Relaxed point defects in In5P3Te3 (Cm)

Each is one defect in a periodic cell, named by the atoms that it adds and removes. Nearby atoms may have rearranged, and its site needn't be the most stable one. Unless it was free, the lattice is the bulk crystal's, which may come from another functional.

One P vacancy (In25P14Te15, charge +3), relaxed in r2SCAN:
54
Lattice="-9.8364 0 7.0702 0 12.7812 0 -8.6115 6.3906 -7.0706" pbc="T T T"
P -8.545 10.725 -4.573
P -8.539 14.823 -4.574
In -10.023 12.778 -3.869
In -6.042 10.791 -3.759
In -6.04 14.781 -3.739
In -5.549 6.407 -3.639
In -10.125 9.063 -3.598
In -10.138 16.48 -3.625
Te -10.005 4.533 -0.967
Te -2.603 4.544 -1
Te -13.21 6.388 -0.95
Te -2.6 8.211 -0.988
Te -13.668 10.946 -0.977
Te -16.9 12.77 -0.989
Te -9.545 12.779 -1.021
Te -2.157 12.769 -0.953
Te -13.695 14.597 -0.954
Te -5.891 6.408 -0.88
Te -10.012 8.208 -0.945
Te -6.292 10.963 -0.929
Te -6.301 14.582 -0.914
In -3.658 2.149 -0.04
In -7.375 4.197 0.016
In -14.742 8.542 -0.049
In -7.397 8.603 0.045
In -3.661 10.612 -0.029
In -11.076 10.683 0.031
In -11.092 14.865 0.031
In -14.742 17.025 -0.032
P -11.07 6.392 2.206
P -3.731 6.394 2.205
P -14.761 12.791 2.236
P -7.364 12.788 2.237
P -3.774 2.143 2.524
P -14.679 4.175 2.535
P -14.662 8.628 2.516
P -3.804 10.629 2.531
P -7.429 4.277 2.555
P -7.437 8.527 2.587
P -11.026 10.707 2.568
P -11.031 14.861 2.564
In -8.511 2.022 3.243
In -12.123 4.315 3.21
In -4.929 4.399 3.215
In -8.781 6.398 3.25
In -4.94 8.374 3.24
In -12.113 8.47 3.22
In -8.519 10.792 3.277
In -12.45 12.782 3.257
In -5.094 12.793 3.316
Te -8.755 1.82 6.132
Te -8.76 10.968 6.174
In -9.826 4.251 7.001
In -9.817 8.52 6.999

One P vacancy (In25P14Te15, charge -3), relaxed in r2SCAN:
54
Lattice="-9.8364 0 7.0702 0 12.7812 0 -8.6115 6.3906 -7.0706" pbc="T T T"
In -8.593 10.678 -6.968
In -8.608 14.921 -6.953
P -8.648 10.569 -4.454
P -8.642 14.993 -4.432
In -9.536 7.952 -4.174
In -6.719 6.354 -4.03
In -9.538 17.574 -3.98
In -6.11 10.702 -3.868
In -9.902 12.78 -3.901
In -6.101 14.848 -3.875
Te -9.942 8.273 -1.08
Te -9.972 4.523 -0.96
Te -2.578 4.501 -0.958
Te -13.252 6.4 -0.991
Te -5.913 6.404 -1.03
Te -6.289 10.902 -0.961
Te -16.948 12.806 -0.971
Te -9.564 12.777 -0.983
Te -13.643 14.64 -0.961
Te -6.321 14.679 -0.967
Te -2.591 8.258 -0.932
Te -13.639 10.914 -0.94
Te -2.207 12.788 -0.917
In -7.391 4.309 0.045
In -7.403 8.504 0.022
In -11.006 10.603 0.007
In -11.019 14.931 0.023
In -3.743 2.158 0.079
In -14.704 8.536 0.096
In -3.712 10.633 0.088
In -14.686 17.027 0.084
P -11.114 6.389 2.287
P -3.688 6.394 2.297
P -14.774 12.771 2.309
P -7.409 12.771 2.291
P -3.696 2.137 2.601
P -14.719 4.279 2.606
P -7.406 4.297 2.601
P -14.754 8.472 2.622
P -7.394 8.513 2.586
P -11.052 10.653 2.582
P -3.667 10.662 2.611
P -11.03 14.856 2.584
In -12.214 4.298 3.229
In -4.851 4.343 3.232
In -8.798 6.412 3.245
In -12.258 8.444 3.247
In -4.83 8.457 3.214
In -5.055 12.785 3.193
In -8.515 2.04 3.267
In -8.536 10.742 3.277
In -12.444 12.762 3.262
Te -8.72 1.891 6.158
Te -8.716 10.917 6.186

One P vacancy (In25P14Te15, charge +1), relaxed in r2SCAN:
54
Lattice="-9.8364 0 7.0702 0 12.7812 0 -8.6115 6.3906 -7.0706" pbc="T T T"
P -8.545 10.783 -4.548
P -8.546 14.916 -4.531
P -12.082 17.158 -4.483
In -6.652 6.091 -3.846
In -6.003 10.63 -3.794
In -9.998 12.889 -3.828
In -6.036 14.718 -3.843
In -9.407 17.275 -3.829
In -10.09 9.053 -3.622
Te -9.944 4.521 -0.971
Te -2.609 4.567 -0.983
Te -5.91 6.371 -1.041
Te -9.97 8.194 -0.957
Te -9.541 12.744 -0.974
Te -16.906 12.796 -0.973
Te -2.153 12.8 -0.988
Te -13.65 14.607 -0.986
Te -6.298 14.61 -0.95
Te -13.238 6.373 -0.948
Te -2.633 8.234 -0.929
Te -13.679 10.877 -0.934
Te -6.263 10.929 -0.938
In -3.674 2.161 -0.049
In -7.352 4.243 0.048
In -7.319 8.533 0.037
In -11.078 10.636 0.05
In -3.638 10.674 0.043
In -11.042 14.9 -0.002
In -14.738 16.991 0.019
In -14.782 8.482 0.055
P -11.071 6.388 2.243
P -3.698 6.427 2.234
P -14.743 12.678 2.249
P -7.367 12.76 2.263
P -3.766 2.158 2.525
P -11.055 14.882 2.549
P -14.77 4.19 2.563
P -7.403 4.278 2.587
P -14.92 8.301 2.596
P -7.314 8.536 2.587
P -11.087 10.583 2.591
In -8.523 2.021 3.237
In -12.225 4.338 3.21
In -4.735 8.529 3.239
In -12.417 12.748 3.214
In -4.899 4.431 3.251
In -8.746 6.431 3.254
In -12.326 8.346 3.258
In -8.544 10.732 3.254
In -5.042 12.746 3.283
Te -8.773 1.842 6.124
Te -8.747 10.936 6.153
In -9.832 4.27 7.028
In -9.837 8.524 7.064

One P vacancy (In25P14Te15, charge -1), relaxed in r2SCAN:
54
Lattice="-9.8364 0 7.0702 0 12.7812 0 -8.6115 6.3906 -7.0706" pbc="T T T"
In -8.611 10.698 -7.063
In -8.624 14.895 -7.041
P -12.122 8.488 -4.471
P -8.565 10.768 -4.529
P -8.568 14.788 -4.505
P -12.124 17.103 -4.465
In -7.119 6.383 -3.899
In -9.412 8.402 -3.92
In -6.032 10.714 -3.866
In -6.036 14.81 -3.851
In -9.408 17.151 -3.854
In -10.012 12.778 -3.838
Te -6.015 6.404 -1.167
Te -9.973 4.5 -0.957
Te -13.24 6.386 -0.955
Te -9.964 8.266 -1
Te -6.262 10.918 -0.962
Te -16.92 12.803 -1.008
Te -9.56 12.774 -0.968
Te -2.629 4.548 -0.948
Te -2.633 8.233 -0.94
Te -13.666 10.89 -0.941
Te -2.155 12.783 -0.94
Te -13.671 14.643 -0.948
Te -6.275 14.637 -0.943
In -7.366 4.265 0.031
In -7.377 8.538 0.031
In -11.05 10.63 0.029
In -11.06 14.913 0.039
In -3.668 2.14 0.055
In -14.764 8.505 0.068
In -3.665 10.651 0.064
In -14.75 17.037 0.074
P -11.101 6.377 2.264
P -3.722 6.4 2.27
P -14.705 12.77 2.273
P -7.355 12.782 2.292
P -7.336 4.277 2.576
P -14.919 4.368 2.603
P -14.918 8.366 2.598
P -7.336 8.534 2.583
P -11.076 10.615 2.585
P -11.078 14.922 2.588
In -8.525 2.059 3.23
In -12.339 4.375 3.233
In -8.751 6.407 3.228
In -12.334 8.381 3.231
In -4.982 12.797 3.24
In -4.777 4.308 3.256
In -4.773 8.499 3.256
In -8.535 10.743 3.258
In -12.396 12.769 3.252
Te -8.764 1.891 6.115
Te -8.761 10.92 6.161

One P vacancy (In25P14Te15, charge -2, atomic moments summing to 0.6 μB), relaxed in r2SCAN:
54
Lattice="-9.8364 0 7.0702 0 12.7812 0 -8.6115 6.3906 -7.0706" pbc="T T T"
In -8.601 10.697 -7.003
In -8.615 14.91 -6.984
P -8.626 10.649 -4.481
P -8.623 14.908 -4.456
P -12.204 17.094 -4.461
In -9.455 8.112 -4.086
In -6.763 6.348 -3.941
In -6.098 10.71 -3.862
In -9.956 12.778 -3.877
In -6.095 14.814 -3.862
In -9.45 17.422 -3.925
Te -5.948 6.404 -1.067
Te -9.954 8.267 -1.05
Te -9.973 4.518 -0.951
Te -2.603 4.519 -0.953
Te -13.253 6.394 -0.979
Te -6.275 10.91 -0.959
Te -16.936 12.81 -0.988
Te -9.567 12.773 -0.98
Te -13.653 14.643 -0.96
Te -6.306 14.657 -0.958
Te -2.611 8.251 -0.933
Te -13.652 10.904 -0.943
Te -2.185 12.787 -0.931
In -7.386 4.28 0.044
In -7.406 8.528 0.028
In -11.027 10.607 0.011
In -11.034 14.923 0.023
In -3.714 2.147 0.065
In -14.738 8.523 0.07
In -3.69 10.646 0.078
In -14.721 17.03 0.065
P -11.109 6.385 2.28
P -3.71 6.399 2.282
P -14.753 12.764 2.295
P -7.399 12.78 2.294
P -3.613 2.115 2.596
P -14.799 4.293 2.596
P -7.374 4.287 2.595
P -14.826 8.433 2.605
P -7.369 8.528 2.585
P -11.072 10.634 2.578
P -11.06 14.883 2.581
In -12.261 4.332 3.237
In -4.814 4.324 3.242
In -8.774 6.413 3.238
In -12.289 8.414 3.248
In -4.798 8.487 3.229
In -5.033 12.798 3.207
In -8.531 2.054 3.254
In -8.546 10.744 3.267
In -12.43 12.763 3.256
Te -8.749 1.896 6.141
Te -8.743 10.921 6.174

One Te vacancy (In25P15Te14, charge +2), relaxed in r2SCAN:
54
Lattice="-9.8364 0 7.0702 0 12.7812 0 -8.6115 6.3906 -7.0706" pbc="T T T"
P -8.674 6.388 -4.753
P -8.633 10.681 -4.522
P -8.621 14.877 -4.537
In -6.257 6.406 -4.252
In -6.11 10.749 -3.921
In -6.1 14.829 -3.928
In -9.762 8.479 -3.813
In -10.017 12.787 -3.831
In -9.758 17.074 -3.825
Te -2.695 4.583 -0.968
Te -13.224 6.417 -1
Te -2.679 8.191 -0.967
Te -6.195 10.893 -1.024
Te -13.646 10.981 -0.972
Te -16.933 12.761 -0.98
Te -9.527 12.78 -0.985
Te -2.141 12.771 -0.973
Te -6.188 14.631 -1.039
Te -9.947 4.526 -0.937
Te -9.951 8.206 -0.93
Te -13.675 14.597 -0.941
In -3.604 2.142 0.037
In -0.062 4.284 -0.005
In -0.036 8.491 -0.021
In -14.725 8.581 -0.046
In -11.059 10.665 0.035
In -11.077 14.88 0.05
In -14.704 17.029 -0.035
In -3.609 10.628 0.052
In -7.552 8.913 0.233
In -7.565 3.798 0.253
P -11.09 6.392 2.223
P -3.716 6.411 2.221
P -14.757 12.783 2.231
P -7.401 12.785 2.259
P -14.73 4.265 2.534
P -14.721 8.546 2.519
P -3.672 2.117 2.578
P -11.063 10.665 2.582
P -3.679 10.67 2.592
P -11.061 14.897 2.597
P -7.371 4.245 2.686
P -7.36 8.514 2.68
In -4.788 4.356 3.239
In -12.196 8.428 3.25
In -5.073 12.792 3.234
In -8.558 1.981 3.349
In -12.197 4.357 3.251
In -8.8 6.39 3.253
In -4.795 8.438 3.27
In -8.55 10.784 3.314
In -12.452 12.782 3.258
Te -8.777 1.847 6.193
Te -8.75 10.916 6.164

One Te vacancy (In25P15Te14, charge -2), relaxed in r2SCAN:
54
Lattice="-9.8364 0 7.0702 0 12.7812 0 -8.6115 6.3906 -7.0706" pbc="T T T"
P -8.517 6.376 -4.659
P -8.611 10.664 -4.501
P -8.603 14.902 -4.492
In -9.795 8.419 -3.814
In -6.053 10.809 -3.782
In -9.999 12.783 -3.825
In -9.782 17.132 -3.754
In -6.066 14.831 -3.703
In -6.373 6.584 -3.26
Te -9.894 8.223 -0.968
Te -9.631 12.788 -0.962
Te -9.857 4.514 -0.93
Te -2.732 4.506 -0.898
Te -13.26 6.396 -0.877
Te -2.712 8.23 -0.919
Te -13.688 10.901 -0.924
Te -6.366 10.939 -0.931
Te -2.16 12.769 -0.934
Te -6.396 14.513 -0.891
Te -13.75 14.732 -0.91
In -6.951 8.087 -0.616
In -6.845 4.641 -0.335
In -3.799 2.056 0.024
In -0.067 4.252 0.017
In -0.046 8.501 0.026
In -11.047 10.572 -0.005
In -3.762 10.683 0.029
In -11.087 14.997 -0.003
In -14.808 8.524 0.099
In -14.842 17.12 0.2
P -7.301 8.391 2.185
P -11.111 6.377 2.303
P -3.734 6.392 2.325
P -14.751 12.838 2.265
P -7.364 12.774 2.283
P -7.356 4.25 2.382
P -3.704 2.117 2.583
P -11.041 10.647 2.554
P -3.696 10.666 2.587
P -11.074 14.924 2.565
P -14.767 8.541 2.655
P -14.859 4.389 2.785
In -8.447 10.596 3.042
In -8.689 6.352 3.088
In -8.511 2.091 3.188
In -4.918 8.444 3.238
In -12.42 12.789 3.249
In -4.928 4.34 3.251
In -12.28 4.353 3.29
In -12.229 8.439 3.267
In -5.059 12.782 3.312
Te -8.408 6.369 6.02
Te -8.738 10.82 5.987
Te -8.781 1.865 6.096

One Te vacancy (In25P15Te14, charge -1, atomic moments summing to 0.5 μB), relaxed in r2SCAN:
54
Lattice="-9.8364 0 7.0702 0 12.7812 0 -8.6115 6.3906 -7.0706" pbc="T T T"
P -8.567 6.386 -4.765
P -8.623 10.661 -4.504
P -8.618 14.92 -4.504
In -9.793 8.42 -3.836
In -6.094 10.768 -3.762
In -9.987 12.789 -3.818
In -6.084 14.901 -3.776
In -9.783 17.146 -3.808
In -6.32 6.55 -3.563
Te -9.956 4.541 -0.952
Te -9.895 8.163 -0.996
Te -2.671 8.235 -0.951
Te -16.945 12.785 -0.952
Te -9.51 12.78 -0.971
Te -2.694 4.562 -0.944
Te -13.268 6.438 -0.939
Te -6.405 10.484 -0.92
Te -13.596 10.936 -0.925
Te -2.256 12.765 -0.945
Te -13.681 14.697 -0.922
Te -6.381 14.962 -0.92
In -7.048 7.679 -0.408
In -3.756 2.145 0.021
In -0.052 4.283 0.015
In -0.034 8.528 0.02
In -14.793 8.571 0.034
In -10.952 10.57 -0.012
In -3.789 10.636 0.037
In -11.03 14.931 0.005
In -7.231 4.758 0.057
In -14.792 17.106 0.084
P -7.37 12.771 2.236
P -11.068 6.394 2.289
P -3.711 6.399 2.3
P -7.324 8.383 2.309
P -14.797 12.822 2.347
P -11.028 10.652 2.545
P -3.706 2.128 2.573
P -7.383 4.267 2.611
P -14.744 8.571 2.58
P -3.705 10.661 2.588
P -11.071 14.913 2.567
P -14.806 4.383 2.65
In -8.446 10.616 3.07
In -8.532 2.025 3.223
In -12.25 4.367 3.249
In -12.214 8.447 3.237
In -4.904 8.43 3.246
In -12.427 12.779 3.236
In -4.868 4.358 3.27
In -8.722 6.405 3.253
In -5.069 12.79 3.267
Te -8.736 10.853 5.986
Te -8.797 1.87 6.118

One Te vacancy (In25P15Te14, charge -3, atomic moments summing to 0.6 μB), relaxed in r2SCAN:
54
Lattice="-9.8364 0 7.0702 0 12.7812 0 -8.6115 6.3906 -7.0706" pbc="T T T"
P -8.546 6.391 -4.708
P -8.625 10.663 -4.495
P -8.62 14.908 -4.485
In -9.798 8.411 -3.801
In -6.056 10.765 -3.77
In -10.01 12.787 -3.822
In -9.798 17.161 -3.785
In -6.062 14.817 -3.738
In -6.386 6.457 -3.235
Te -9.827 4.549 -0.952
Te -9.834 8.256 -0.963
Te -17.011 12.772 -1.008
Te -9.625 12.784 -0.959
Te -2.17 12.778 -0.955
Te -2.729 4.5 -0.926
Te -13.247 6.389 -0.907
Te -2.724 8.235 -0.925
Te -13.688 10.879 -0.944
Te -6.372 10.945 -0.933
Te -6.398 14.555 -0.916
Te -13.683 14.685 -0.944
In -6.827 8.002 -0.463
In -6.795 4.748 -0.383
In -3.808 2.061 0.014
In -0.075 4.26 0.029
In -0.067 8.508 0.036
In -11.045 10.559 -0.003
In -3.782 10.693 0.01
In -11.033 15.024 -0.009
In -14.795 8.51 0.104
In -14.792 17.059 0.134
P -11.104 6.383 2.314
P -3.74 6.39 2.306
P -7.357 8.464 2.327
P -14.772 12.799 2.258
P -7.394 12.779 2.309
P -7.369 4.28 2.365
P -3.712 2.12 2.573
P -14.8 8.488 2.647
P -11.06 10.646 2.559
P -3.711 10.659 2.571
P -11.061 14.919 2.557
P -14.829 4.328 2.683
In -8.691 6.376 3.132
In -8.498 2.123 3.199
In -4.944 4.344 3.232
In -4.936 8.439 3.23
In -8.483 10.635 3.161
In -12.436 12.787 3.229
In -12.283 4.341 3.253
In -12.267 8.436 3.25
In -5.07 12.783 3.291
Te -8.778 1.883 6.104
Te -8.757 10.865 6.081

One In vacancy (In24P15Te15, charge -3), loosely relaxed in r2SCAN:
54
Lattice="-9.8364 0 7.0702 0 12.7812 0 -8.6115 6.3906 -7.0706" pbc="T T T"
P -8.628 6.411 -4.761
P -8.61 10.653 -4.744
P -8.6 14.887 -4.562
In -9.716 8.549 -3.851
In -6.206 10.728 -3.89
In -9.914 12.679 -3.904
In -9.746 17.106 -3.859
In -6.285 6.409 -3.826
In -6.094 14.826 -3.835
Te -9.982 4.489 -0.972
Te -13.238 6.404 -0.979
Te -5.812 6.38 -0.954
Te -6.28 10.875 -0.966
Te -9.58 12.802 -0.99
Te -6.291 14.628 -0.951
Te -2.318 4.471 -0.925
Te -9.969 8.244 -0.949
Te -2.552 8.247 -0.946
Te -13.658 10.899 -0.935
Te -2.19 12.825 -0.927
Te -13.761 14.607 -0.92
In -18.269 14.821 -0.081
In -3.661 2.299 -0.019
In -7.358 4.255 0.024
In -14.885 8.499 -0.034
In -11.05 10.649 0.03
In -3.652 10.634 -0.006
In -11.123 14.898 0.04
In -14.761 17.065 0.029
In -7.36 8.499 0.052
P -11.073 6.372 2.258
P -3.699 6.395 2.299
P -14.767 12.772 2.305
P -7.39 12.787 2.257
P -14.753 8.519 2.539
P -3.675 2.133 2.554
P -14.75 4.276 2.58
P -7.39 4.265 2.559
P -7.384 8.496 2.607
P -11.065 10.664 2.587
P -3.685 10.655 2.563
P -11.068 14.91 2.578
In -4.86 4.346 3.248
In -12.227 8.408 3.242
In -5.055 12.802 3.225
In -8.524 2.019 3.339
In -4.848 8.425 3.274
In -8.521 10.753 3.272
In -12.445 12.8 3.289
In -12.225 4.37 3.366
In -8.774 6.375 3.373
Te -8.829 2.205 6.1
Te -8.546 6.087 6.132
Te -8.766 10.993 6.145

One In vacancy (In24P15Te15, charge -2, atomic moments summing to 0.6 μB), relaxed in r2SCAN:
54
Lattice="-9.8364 0 7.0702 0 12.7812 0 -8.6115 6.3906 -7.0706" pbc="T T T"
P -8.617 6.412 -4.762
P -8.614 10.648 -4.713
P -8.593 14.876 -4.553
In -6.21 10.74 -3.869
In -9.914 12.68 -3.885
In -9.736 17.105 -3.869
In -6.279 6.419 -3.823
In -9.7 8.536 -3.818
In -6.084 14.831 -3.838
Te -9.978 4.478 -0.98
Te -13.243 6.45 -0.977
Te -2.546 8.296 -0.966
Te -9.566 12.801 -0.983
Te -2.165 12.808 -0.95
Te -2.304 4.646 -0.949
Te -5.81 6.368 -0.947
Te -9.972 8.24 -0.926
Te -13.697 10.921 -0.944
Te -6.297 10.878 -0.946
Te -13.766 14.63 -0.924
Te -6.189 14.673 -0.947
In -18.269 14.772 -0.069
In -3.537 2.307 -0.004
In -7.364 4.244 0.032
In -14.905 8.529 -0.018
In -11.061 10.658 0.021
In -3.672 10.663 0.015
In -11.116 14.887 0.04
In -14.744 17.097 0.021
In -7.357 8.495 0.074
P -11.059 6.404 2.24
P -7.382 12.785 2.244
P -3.691 6.4 2.299
P -14.783 12.772 2.291
P -14.759 8.536 2.547
P -3.648 2.144 2.56
P -7.382 4.247 2.568
P -14.748 4.288 2.575
P -7.376 8.491 2.634
P -11.064 10.68 2.574
P -3.68 10.666 2.573
P -11.067 14.911 2.581
In -4.849 4.351 3.244
In -12.229 8.436 3.226
In -5.05 12.815 3.222
In -8.522 2.005 3.334
In -12.216 4.386 3.287
In -8.761 6.357 3.34
In -4.832 8.432 3.274
In -8.519 10.759 3.265
In -12.459 12.8 3.268
Te -8.864 2.045 6.108
Te -8.858 5.834 6.138
Te -8.763 10.932 6.145

One interstitial P atom (In25P16Te15, charge +1), loosely relaxed in r2SCAN:
56
Lattice="-9.8364 0 7.0702 0 12.7812 0 -8.6115 6.3906 -7.0706" pbc="T T T"
In -8.613 10.632 -7.061
P -8.63 6.406 -4.83
P -8.591 10.656 -4.521
P -8.59 14.915 -4.523
In -9.952 12.794 -3.987
In -6.048 14.824 -3.871
In -9.763 17.135 -3.862
In -6.332 6.395 -3.798
In -9.75 8.444 -3.828
In -6.073 10.759 -3.819
Te -9.735 12.721 -1.081
Te -9.994 4.516 -0.985
Te -5.901 6.3 -0.956
Te -13.286 6.383 -0.99
Te -10.005 8.179 -0.963
Te -2.185 12.747 -0.975
Te -16.944 12.764 -0.981
Te -13.73 14.606 -0.953
Te -6.27 14.599 -1.007
Te -2.617 4.565 -0.939
Te -2.669 8.206 -0.935
Te -13.692 10.899 -0.941
Te -6.348 10.895 -0.928
In -3.664 2.145 -0.038
In -7.42 4.139 0.049
In -7.385 8.459 -0.007
In -0.044 8.478 0.011
In -3.717 10.631 0.001
In -11.141 14.974 0.039
In -14.787 17.024 0.01
In -14.774 8.516 0.059
In -11.097 10.542 0.06
P -8.747 13.517 1.264
P -11.107 6.409 2.241
P -3.702 6.405 2.243
P -14.766 12.769 2.228
P -3.647 2.178 2.517
P -7.364 8.445 2.545
P -14.793 4.296 2.551
P -7.337 4.327 2.598
P -14.776 8.508 2.605
P -11.101 10.648 2.594
P -3.688 10.648 2.551
P -11.139 14.954 2.615
P -7.446 12.691 2.659
In -8.796 6.397 3.244
In -4.91 12.836 3.211
In -12.289 4.406 3.254
In -4.812 4.371 3.267
In -12.254 8.421 3.269
In -4.847 8.434 3.258
In -8.625 10.527 3.337
In -12.462 12.796 3.257
In -8.635 2.309 3.44
Te -8.805 1.766 6.21
Te -8.809 10.883 6.151

One interstitial P atom (In25P16Te15, charge +3), loosely relaxed in r2SCAN:
56
Lattice="-9.8364 0 7.0702 0 12.7812 0 -8.6115 6.3906 -7.0706" pbc="T T T"
In -8.611 14.857 -6.983
P -9.268 18.046 -6.327
P -8.641 6.355 -4.518
P -8.561 10.703 -4.516
P -8.561 14.858 -4.436
In -6.097 6.407 -3.821
In -9.851 8.636 -3.783
In -6.055 10.728 -3.762
In -10.014 12.773 -3.812
In -6.044 14.82 -3.738
In -9.865 16.923 -3.637
Te -5.874 6.413 -0.98
Te -9.968 8.212 -0.965
Te -2.587 8.276 -0.95
Te -16.882 12.802 -0.952
Te -9.547 12.8 -0.976
Te -9.984 4.57 -0.852
Te -2.563 4.608 -0.936
Te -13.204 6.456 -0.949
Te -6.308 10.948 -0.92
Te -13.672 10.985 -0.929
Te -2.26 12.826 -0.94
Te -13.707 14.649 -0.91
Te -6.258 14.614 -0.89
In -7.366 8.543 0.044
In -14.742 8.58 0.001
In -11.051 10.641 -0.038
In -18.405 10.668 0.009
In -11.065 14.918 0.026
In -3.695 2.315 0.124
In -7.339 4.256 0.058
In -3.742 10.587 0.096
In -14.589 17.092 0.121
P -7.339 12.877 2.238
P -11.063 6.404 2.252
P -3.713 6.425 2.253
P -14.749 12.781 2.353
P -11.049 10.648 2.522
P -3.711 2.17 2.642
P -14.706 4.247 2.637
P -7.368 4.33 2.598
P -7.385 8.545 2.604
P -14.721 8.553 2.55
P -3.72 10.664 2.637
P -11.02 14.938 2.576
In -8.528 10.826 3.008
In -12.351 12.8 3.049
In -8.503 2.103 3.246
In -12.197 8.428 3.245
In -12.17 4.372 3.279
In -4.862 4.424 3.288
In -8.766 6.429 3.277
In -4.867 8.429 3.288
In -5.056 12.799 3.297
Te -8.746 1.857 6.111
Te -8.664 10.916 6.146

One interstitial P atom (In25P16Te15, charge -1), loosely relaxed in r2SCAN:
56
Lattice="-9.8364 0 7.0702 0 12.7812 0 -8.6115 6.3906 -7.0706" pbc="T T T"
P -8.692 6.429 -4.851
P -8.597 10.636 -4.576
P -8.743 14.84 -4.483
In -6.05 10.689 -3.884
In -10.064 12.689 -3.916
In -9.791 8.469 -3.85
In -9.754 17.142 -3.847
In -6.446 6.399 -3.748
In -6.363 14.682 -3.502
P -5.283 4.184 -3.397
Te -2.568 4.505 -1.285
Te -13.546 14.604 -1.184
Te -13.179 6.493 -1.145
Te -9.54 12.672 -1.089
Te -9.932 4.5 -0.968
Te -9.973 8.24 -0.974
Te -2.549 8.216 -0.967
Te -6.24 10.859 -0.996
Te -2.17 12.85 -1.033
Te -5.912 6.475 -0.874
Te -13.647 10.939 -0.942
Te -16.854 12.767 -0.899
Te -6.403 14.457 -0.599
In -14.616 17.073 -0.276
In -3.702 2.235 -0.086
In -3.603 10.656 -0.07
In -10.971 14.839 -0.07
In -14.732 8.529 0.002
In -11.048 10.615 0.046
In -7.321 4.253 0.07
In -7.413 8.562 0.106
In -18.383 14.893 0.05
P -13.993 16.257 1.97
P -3.729 6.309 2.111
P -10.859 6.55 2.194
P -7.354 12.682 2.244
P -14.866 12.853 2.352
P -3.665 2.172 2.477
P -3.63 10.674 2.47
P -10.824 14.781 2.472
P -7.378 4.27 2.625
P -14.739 8.419 2.552
P -7.307 8.569 2.631
P -11.092 10.696 2.586
In -11.825 4.345 2.876
In -4.741 8.424 3.087
In -4.998 12.796 3.101
In -8.385 1.96 3.242
In -4.862 4.351 3.232
In -12.203 8.43 3.236
In -12.479 12.884 3.192
In -8.632 6.456 3.331
In -8.554 10.742 3.319
Te -8.716 1.842 6.099
Te -8.728 10.931 6.181
In -9.899 4.26 7.004

One interstitial P atom (In25P16Te15, charge -3), loosely relaxed in r2SCAN:
56
Lattice="-9.8364 0 7.0702 0 12.7812 0 -8.6115 6.3906 -7.0706" pbc="T T T"
In -8.609 14.924 -6.96
P -8.514 6.363 -4.739
P -8.62 10.626 -4.516
P -8.533 14.868 -4.418
In -6.026 10.833 -4.01
In -9.802 8.392 -3.874
In -5.905 14.591 -3.949
In -9.976 12.765 -3.816
In -9.753 17.109 -3.832
In -6.24 6.357 -3.649
P -4.385 13.477 -2.274
Te -6.099 11.173 -1.096
Te -2.625 4.452 -0.967
Te -10.089 4.66 -0.993
Te -13.26 6.424 -1.011
Te -9.939 8.273 -0.969
Te -13.671 10.859 -1.042
Te -9.55 12.714 -0.961
Te -16.968 12.819 -0.985
Te -2.584 8.243 -0.93
Te -13.603 14.612 -0.947
Te -5.84 6.54 -0.807
Te -6.734 14.872 -0.505
Te -1.741 12.675 -0.357
In -3.79 1.962 -0.176
In -0.027 4.264 0.007
In -14.772 8.513 0.043
In -7.316 8.847 -0.016
In -11.104 10.625 0.041
In -3.562 10.72 0.044
In -10.951 14.964 -0.037
In -14.666 17.023 0.064
In -7.51 4.541 0.189
P -14.882 12.637 1.584
P -11.151 6.394 2.249
P -3.699 6.38 2.284
P -7.409 12.763 2.272
P -3.69 2.098 2.441
P -11.037 14.888 2.501
P -14.746 4.211 2.598
P -14.764 8.499 2.587
P -7.418 8.554 2.557
P -3.709 10.597 2.606
P -11.111 10.691 2.594
P -7.433 4.422 2.73
In -12.63 12.814 2.993
In -8.508 2.103 3.156
In -12.231 4.3 3.242
In -4.844 4.287 3.178
In -5.048 12.786 3.189
In -8.868 6.511 3.299
In -4.898 8.404 3.254
In -12.252 8.45 3.254
In -8.56 10.766 3.308
Te -8.738 1.887 6.067
Te -8.66 10.878 6.175

One interstitial P atom (In25P16Te15, charge +2, atomic moments summing to 0.5 μB), loosely relaxed in r2SCAN:
56
Lattice="-9.8364 0 7.0702 0 12.7812 0 -8.6115 6.3906 -7.0706" pbc="T T T"
In -8.58 14.958 -7.032
P -9.364 18.144 -6.149
P -8.565 10.707 -4.514
P -8.564 14.887 -4.469
P -8.703 6.418 -4.381
In -6.129 6.414 -3.867
In -6.051 10.738 -3.769
In -9.996 12.791 -3.828
In -6.044 14.844 -3.767
In -9.883 8.669 -3.729
In -9.915 16.914 -3.625
Te -13.199 6.435 -0.954
Te -5.853 6.389 -1.021
Te -16.902 12.817 -0.955
Te -9.521 12.795 -0.983
Te -2.559 4.601 -0.95
Te -9.971 8.239 -0.922
Te -2.579 8.294 -0.94
Te -6.29 10.939 -0.924
Te -13.666 10.97 -0.929
Te -2.248 12.845 -0.897
Te -13.664 14.593 -0.906
Te -6.257 14.628 -0.918
Te -9.981 4.554 -0.834
In -7.335 8.518 0.007
In -14.735 8.562 -0.002
In -18.394 10.667 0.002
In -11.045 10.666 -0.001
In -11.045 14.898 0.043
In -14.641 17.041 0.008
In -3.696 2.308 0.115
In -7.328 4.26 0.055
In -3.717 10.606 0.136
P -3.701 6.41 2.247
P -7.345 12.854 2.204
P -11.077 6.417 2.265
P -14.734 12.789 2.358
P -7.373 8.491 2.549
P -14.713 8.561 2.546
P -11.008 10.665 2.548
P -3.727 2.171 2.637
P -14.729 4.259 2.55
P -7.374 4.313 2.598
P -11.02 14.942 2.589
P -3.774 10.634 2.677
In -8.456 10.768 3.088
In -12.339 12.798 3.094
In -8.494 2.069 3.25
In -12.206 4.379 3.251
In -4.865 4.42 3.284
In -8.771 6.417 3.273
In -4.888 8.384 3.294
In -12.191 8.462 3.253
In -5.083 12.807 3.301
Te -8.6 10.87 5.973
Te -8.747 1.845 6.128
